Relaxed structures: In0.5Ga0.5P/Al0.5Ga0.5As0.75P0.25 on GaAs(001)

Each layer is strained to the substrate's lattice, and an alloy is one quasirandom cell.

A superlattice of the two layers (Al12As19Ga24In12P29), relaxed in r2SCAN:
96
Lattice="7.9917 0 0 0 7.9917 0 0 0 33.6812" pbc="T T T"
Ga 4.02 4.007 0.631
Ga 7.959 4.017 0.639
Ga 4.016 7.975 0.673
In 7.975 7.978 0.721
P 1.998 3.997 1.896
P 5.984 4.078 1.995
P 2.124 0.006 2.054
P 5.871 7.9 2.131
In 5.954 2.035 3.512
In 2.046 2.052 3.509
In 2.036 5.947 3.503
Ga 5.947 5.947 3.467
P 7.871 5.986 4.833
P 0.005 1.994 4.971
P 4.112 5.88 4.964
P 4 2.113 5.1
Ga 4.04 4.039 6.444
In 7.954 4.034 6.433
In 7.945 7.943 6.433
In 4.033 7.954 6.437
P 2.107 4.107 7.795
P 5.888 4.002 7.914
P 1.994 7.879 7.913
P 5.989 0.005 8.033
In 2.034 2.034 9.262
Ga 5.952 2.042 9.285
Ga 2.038 5.953 9.254
Ga 5.96 5.961 9.27
P 0.004 5.879 10.51
P 7.884 2.119 10.624
P 3.999 5.986 10.633
P 4.1 2.001 10.745
Ga 4.023 4.031 12.007
Ga 7.955 4.041 11.985
Ga 4.038 7.951 11.999
In 7.956 7.957 11.954
P 2.09 0 13.309
P 1.989 4.004 13.255
P 5.994 4.113 13.364
P 5.908 7.877 13.438
In 2.016 2.011 14.809
In 5.978 2.019 14.801
In 2.012 5.987 14.819
Ga 5.972 5.975 14.837
P 7.891 6.002 16.248
P 7.988 1.99 16.329
P 4.089 5.985 16.281
P 4.002 2.003 16.36
Ga 4.013 4.012 17.61
Al 7.976 4.013 17.566
Al 4.053 7.974 17.616
Al 7.934 7.975 17.605
As 1.988 4.011 18.984
As 6.005 3.995 19.001
As 1.997 7.973 18.967
P 5.995 7.99 18.986
Ga 5.996 6.039 20.35
Al 2.001 1.991 20.38
Ga 5.992 1.951 20.355
Ga 1.998 5.996 20.407
As 4.011 1.99 21.792
As 7.979 1.986 21.775
As 4.019 6 21.786
As 7.97 6.005 21.786
Al 7.947 0.002 23.196
Ga 4.052 4.005 23.201
Ga 7.94 3.996 23.176
Ga 4.046 7.983 23.209
As 1.989 4.004 24.562
P 6.006 4.003 24.561
As 1.99 7.983 24.559
P 6.005 7.984 24.561
Al 1.993 1.989 25.946
Al 6 1.997 25.864
Ga 6.036 5.993 25.901
Al 1.951 6.001 25.979
As 4.022 1.978 27.299
As 7.967 1.988 27.318
As 4.016 6.012 27.304
P 7.968 6.004 27.318
Al 4.05 0 28.746
Ga 4.008 3.995 28.671
Al 7.98 4.039 28.663
Al 7.939 7.95 28.709
As 1.99 0.002 30.089
As 2.005 3.99 30.065
As 5.987 3.999 30.077
P 6.002 7.985 30.102
Al 2.007 2.005 31.507
Ga 5.989 1.965 31.456
Ga 2.016 5.982 31.481
Ga 5.976 6.024 31.456
As 7.983 5.93 32.832
As 4.021 1.981 32.919
As 7.972 2.069 32.866
As 4.004 6.006 32.901
